Relaxed crystal structures

BaTeCl (Cmce), relaxed in r2SCAN+rVV10:
{"group": "Cmce", "cell": {"a": 16.154, "b": 7.273, "c": 7.266}, "sites": [["Ba", "8d", 0.3595, 0, 0], ["Cl", "8e", 0.25, 0.2554, 0.25], ["Te", "8f", 0, 0.1359, 0.136]]}

Cs2PtTe3 (Cmcm), relaxed in r2SCAN+rVV10:
{"group": "Cmcm", "cell": {"a": 11.425, "b": 9.314, "c": 9.183}, "sites": [["Cs", "8g", 0.2197, 0.4366, 0.25], ["Pt", "4a", 0, 0, 0], ["Te", "4c", 0, 0.1397, 0.25], ["Te", "8f", 0, 0.2624, 0.5956]]}

Cs2PtTe3 (P21/m), relaxed in r2SCAN+rVV10:
{"group": "P2_1/m", "cell": {"a": 7.244, "b": 8.931, "c": 7.572, "beta": 100.93}, "sites": [["Cs", "2e", 0.7083, 0.25, 0.2119], ["Cs", "2e", 0.2335, 0.25, 0.6006], ["Pt", "2a", 0, 0, 0], ["Te", "2e", 0.1943, 0.25, 0.0758], ["Te", "4f", 0.7598, 0.0905, 0.7221]]}

Cs3YIr2Te6 (C2/m), relaxed in r2SCAN:
{"group": "C2/m", "cell": {"a": 7.336, "b": 12.708, "c": 9.069, "beta": 105.94}, "sites": [["Y", "2a", 0, 0, 0], ["Ir", "4g", 0, 0.3333, 0], ["Cs", "2d", 0, 0.5, 0.5], ["Cs", "4h", 0, 0.1555, 0.5], ["Te", "4i", 0.6884, 0, 0.1651], ["Te", "8j", 0.2409, 0.184, 0.1678]]}

Cs2PtHfTe4 (P2/m), relaxed in r2SCAN:
{"group": "P2/m", "cell": {"a": 8.477, "b": 4.1, "c": 9.868, "beta": 119.04}, "sites": [["Hf", "1a", 0, 0, 0], ["Pt", "1e", 0.5, 0.5, 0], ["Cs", "1c", 0, 0, 0.5], ["Cs", "1h", 0.5, 0.5, 0.5], ["Te", "2m", 0.4105, 0, 0.1235], ["Te", "2n", 0.0316, 0.5, 0.2104]]}

CsLa2Te2F3 (R-3m), relaxed in r2SCAN:
{"group": "R-3m", "cell": {"a": 4.366, "c": 38.148}, "sites": [["Cs", "3a", 0, 0, 0], ["La", "6c", 0, 0, 0.2073], ["Te", "6c", 0, 0, 0.4068], ["F", "3b", 0, 0, 0.5], ["F", "6c", 0, 0, 0.1424]]}

Cs3NaPt2Te6 (C2/m), relaxed in r2SCAN+rVV10:
{"group": "C2/m", "cell": {"a": 7.401, "b": 12.886, "c": 8.889, "beta": 106.53}, "sites": [["Na", "2a", 0, 0, 0], ["Pt", "4g", 0, 0.3331, 0], ["Cs", "2d", 0, 0.5, 0.5], ["Cs", "4h", 0, 0.1501, 0.5], ["Te", "4i", 0.6858, 0, 0.1608], ["Te", "8j", 0.2429, 0.1861, 0.168]]}

CsKPtTe3 (P-1), relaxed in r2SCAN+rVV10:
{"group": "P-1", "cell": {"a": 7.012, "b": 8.949, "c": 7.48, "alpha": 88.53, "beta": 100.72, "gamma": 98.73}, "sites": [["Cs", "2i", 0.2241, 0.2526, 0.5968], ["K", "2i", 0.6969, 0.2241, 0.1671], ["Pt", "1a", 0, 0, 0], ["Pt", "1c", 0, 0.5, 0], ["Te", "2i", 0.2017, 0.2731, 0.081], ["Te", "2i", 0.7371, 0.068, 0.7296], ["Te", "2i", 0.7665, 0.388, 0.7097]]}

CsKPtTe2S (P21/m), relaxed in r2SCAN+rVV10:
{"group": "P2_1/m", "cell": {"a": 6.823, "b": 8.424, "c": 7.037, "beta": 99.93}, "sites": [["Cs", "2e", 0.1834, 0.25, 0.5965], ["K", "2e", 0.6409, 0.25, 0.178], ["Pt", "2a", 0, 0, 0], ["Te", "4f", 0.2889, 0.5832, 0.2704], ["S", "2e", 0.1533, 0.25, 0.075]]}

CsKPtTe2Se (P-1), relaxed in r2SCAN+rVV10:
{"group": "P-1", "cell": {"a": 7.075, "b": 8.942, "c": 7.224, "alpha": 93.04, "beta": 100.36, "gamma": 104.92}, "sites": [["Cs", "2i", 0.2477, 0.1883, 0.6428], ["K", "2i", 0.6726, 0.2515, 0.1718], ["Pt", "1a", 0, 0, 0], ["Pt", "1c", 0, 0.5, 0], ["Te", "2i", 0.1802, 0.2942, 0.1416], ["Se", "2i", 0.7226, 0.0486, 0.7796], ["Te", "2i", 0.8043, 0.335, 0.6887]]}

Cs2PtTe2S (P-1), relaxed in r2SCAN:
{"group": "P-1", "cell": {"a": 7.4, "b": 8.938, "c": 7.491, "alpha": 87.22, "beta": 104.08, "gamma": 109.39}, "sites": [["Cs", "2i", 0.2541, 0.3831, 0.6664], ["Cs", "2i", 0.6617, 0.1251, 0.2436], ["Pt", "1a", 0, 0, 0], ["Pt", "1c", 0, 0.5, 0], ["Te", "2i", 0.1818, 0.2938, 0.1477], ["S", "2i", 0.8381, 0.0689, 0.7213], ["Te", "2i", 0.737, 0.302, 0.7508]]}

Cs2PtTe2S (P-1), relaxed in r2SCAN+rVV10:
{"group": "P-1", "cell": {"a": 7.255, "b": 8.836, "c": 7.404, "alpha": 88.26, "beta": 104.01, "gamma": 109.48}, "sites": [["Cs", "2i", 0.2519, 0.3828, 0.6577], ["Cs", "2i", 0.6669, 0.1277, 0.2386], ["Pt", "1a", 0, 0, 0], ["Pt", "1c", 0, 0.5, 0], ["Te", "2i", 0.1952, 0.2994, 0.142], ["S", "2i", 0.8358, 0.0613, 0.7148], ["Te", "2i", 0.733, 0.2975, 0.7444]]}

Cs2PtTe2S (P21/m), relaxed in r2SCAN+rVV10:
{"group": "P2_1/m", "cell": {"a": 7.064, "b": 8.42, "c": 7.278, "beta": 101.19}, "sites": [["Cs", "2e", 0.2024, 0.25, 0.6147], ["Cs", "2e", 0.6544, 0.25, 0.1962], ["Pt", "2a", 0, 0, 0], ["Te", "4f", 0.2684, 0.5832, 0.2786], ["S", "2e", 0.1501, 0.25, 0.0764]]}

Cs2PtTe2S (C2/m), relaxed in r2SCAN+rVV10:
{"group": "C2/m", "cell": {"a": 19.637, "b": 8.868, "c": 9.201, "beta": 145.77}, "sites": [["Cs", "4i", 0.2581, 0, 0.0117], ["Cs", "4i", 0.2983, 0, 0.5865], ["Pt", "4i", -0.0033, 0, 0.185], ["S", "4g", 0, 0.1761, 0], ["Te", "8j", 0.0291, 0.239, 0.4021]]}

Cs2PtTe2S (P1), relaxed in r2SCAN+rVV10:
{"group": "P1", "cell": {"a": 7.263, "b": 8.542, "c": 7.519, "alpha": 90.63, "beta": 104.78, "gamma": 108.33}, "sites": [["Cs", "1a", 0.2519, 0.3828, 0.6577], ["Cs", "1a", 0.7147, 0.7348, 0.4153], ["Cs", "1a", 0.734, 0.2263, 0.2591], ["Cs", "1a", 0.3227, 0.8735, 0.8309], ["Pt", "1a", 0.0097, 0.041, 0.0235], ["Pt", "1a", 0.0168, 0.5431, 0.0637], ["Te", "1a", 0.2444, 0.3516, 0.1455], ["Te", "1a", 0.7861, 0.727, 0.9396], ["S", "1a", 0.8179, 0.0888, 0.7449], ["Te", "1a", 0.7754, 0.3682, 0.763], ["Te", "1a", 0.2299, 0.9982, 0.3345], ["S", "1a", 0.1886, 0.6953, 0.3482]]}
